Relaxed crystal structures

BiIrO4 (P21/c), relaxed in r2SCAN:
{"group": "P2_1/c", "cell": {"a": 7.541, "b": 5.465, "c": 7.455, "beta": 99.46}, "sites": [["Bi", "4e", 0.1668, 0.2228, 0.3864], ["Ir", "4e", 0.3383, 0.7321, 0.2013], ["O", "4e", 0.1145, 0.5384, 0.1836], ["O", "4e", 0.1897, 0.0113, 0.1268], ["O", "4e", 0.3381, 0.633, 0.9483], ["O", "4e", 0.4367, 0.092, 0.7993]]}

SrReO4 (Cmcm), relaxed in r2SCAN:
{"group": "Cmcm", "cell": {"a": 3.849, "b": 15.13, "c": 5.639}, "sites": [["Sr", "4c", 0, 0.3201, 0.25], ["Re", "4c", 0, 0.0863, 0.25], ["O", "4a", 0, 0, 0], ["O", "4c", 0, 0.5847, 0.25], ["O", "8f", 0, 0.1744, 0.0204]]}

PbReO4 (Cmcm), relaxed in r2SCAN:
{"group": "Cmcm", "cell": {"a": 3.824, "b": 14.848, "c": 5.766}, "sites": [["Pb", "4c", 0, 0.3179, 0.25], ["Re", "4c", 0, 0.0837, 0.25], ["O", "4a", 0, 0, 0], ["O", "4c", 0, 0.5823, 0.25], ["O", "8f", 0, 0.1776, 0.0291]]}

BaReO4 (Cmcm), relaxed in r2SCAN:
{"group": "Cmcm", "cell": {"a": 3.931, "b": 14.476, "c": 5.867}, "sites": [["Ba", "4c", 0, 0.3544, 0.25], ["Re", "4c", 0, 0.0916, 0.25], ["O", "4a", 0, 0, 0], ["O", "4c", 0, 0.5858, 0.25], ["O", "8f", 0, 0.1797, 0.03]]}

CaReO4 (Cmcm), relaxed in r2SCAN:
{"group": "Cmcm", "cell": {"a": 3.771, "b": 15.246, "c": 5.436}, "sites": [["Ca", "4c", 0, 0.3048, 0.25], ["Re", "4c", 0, 0.087, 0.25], ["O", "4a", 0, 0, 0], ["O", "4c", 0, 0.5869, 0.25], ["O", "8f", 0, 0.1755, 0.0083]]}

BaReO4 (Cmcm), relaxed in r2SCAN:
{"group": "Cmcm", "cell": {"a": 3.872, "b": 12.02, "c": 7.563}, "sites": [["Ba", "4c", 0, 0.7312, 0.25], ["Re", "4a", 0, 0, 0], ["O", "4b", 0, 0.5, 0], ["O", "4c", 0, 0.9649, 0.25], ["O", "8f", 0, 0.1508, 0.0508]]}

LaWO4 (Cmc21), relaxed in r2SCAN:
{"group": "Cmc2_1", "cell": {"a": 3.919, "b": 14.929, "c": 5.564}, "sites": [["La", "4a", 0, 0.3245, 0.31], ["W", "4a", 0, 0.0858, 0.2761], ["O", "4a", 0, 0.0155, 0.9857], ["O", "4a", 0, 0.5889, 0.2719], ["O", "4a", 0, 0.1935, 0.064], ["O", "4a", 0, 0.1701, 0.5457]]}

LaMoO4 (Cmc21), relaxed in r2SCAN:
{"group": "Cmc2_1", "cell": {"a": 3.927, "b": 14.7, "c": 5.527}, "sites": [["La", "4a", 0, 0.3295, 0.33], ["Mo", "4a", 0, 0.0861, 0.2877], ["O", "4a", 0, 0.0221, 0.9782], ["O", "4a", 0, 0.5885, 0.2812], ["O", "4a", 0, 0.1972, 0.0804], ["O", "4a", 0, 0.1655, 0.5623]]}

LaWO4 (Cmcm), no spin, relaxed in r2SCAN:
{"group": "Cmcm", "cell": {"a": 3.911, "b": 15.144, "c": 5.593}, "sites": [["La", "4c", 0, 0.3183, 0.25], ["W", "4c", 0, 0.0851, 0.25], ["O", "4a", 0, 0, 0], ["O", "4c", 0, 0.5891, 0.25], ["O", "8f", 0, 0.1826, 0.0095]]}

AcWO4 (Cmcm), relaxed in r2SCAN:
{"group": "Cmcm", "cell": {"a": 3.974, "b": 14.87, "c": 5.715}, "sites": [["Ac", "4c", 0, 0.331, 0.25], ["W", "4c", 0, 0.0863, 0.25], ["O", "4a", 0, 0, 0], ["O", "4c", 0, 0.5879, 0.25], ["O", "8f", 0, 0.1829, 0.0152]]}

SrReO4 (Cmcm), relaxed in HSE06:
{"group": "Cmcm", "cell": {"a": 3.816, "b": 15.323, "c": 5.629}, "sites": [["Sr", "4c", 0, 0.3149, 0.25], ["Re", "4c", 0, 0.0842, 0.25], ["O", "4a", 0, 0, 0], ["O", "4c", 0, 0.583, 0.25], ["O", "8f", 0, 0.1714, 0.0215]]}

SrReO4 (I41/a), relaxed in r2SCAN:
{"group": "I4_1/a", "origin": 2, "cell": {"a": 5.471, "c": 11.87}, "sites": [["Sr", "4a", 0, 0.25, 0.125], ["Re", "4b", 0, 0.25, 0.625], ["O", "16f", 0.1406, 0.0021, 0.6979]]}

SrReO4 (Ama2), relaxed in r2SCAN:
{"group": "Ama2", "cell": {"a": 7.47, "b": 11.136, "c": 3.916}, "sites": [["Sr", "4b", 0.25, 0.2265, 0], ["Re", "4a", 0, 0, 0.4403], ["O", "4a", 0, 0, 0.9734], ["O", "4b", 0.25, 0.4563, 0.9484], ["O", "8c", 0.0574, 0.1591, 0.5054]]}

SrReO4 (P21/c), relaxed in r2SCAN:
{"group": "P2_1/n", "cell": {"a": 12.47, "b": 4.844, "c": 5.765, "beta": 96.73}, "sites": [["Sr", "4e", 0.164, 0.6945, 0.5079], ["Re", "4e", 0.0612, 0.282, -0.0395], ["O", "4e", 0.0667, 0.9063, 0.1423], ["O", "4e", 0.9733, 0.413, 0.2363], ["O", "4e", 0.1732, 0.3811, 0.1632], ["O", "4e", 0.1497, 0.1509, 0.7486]]}
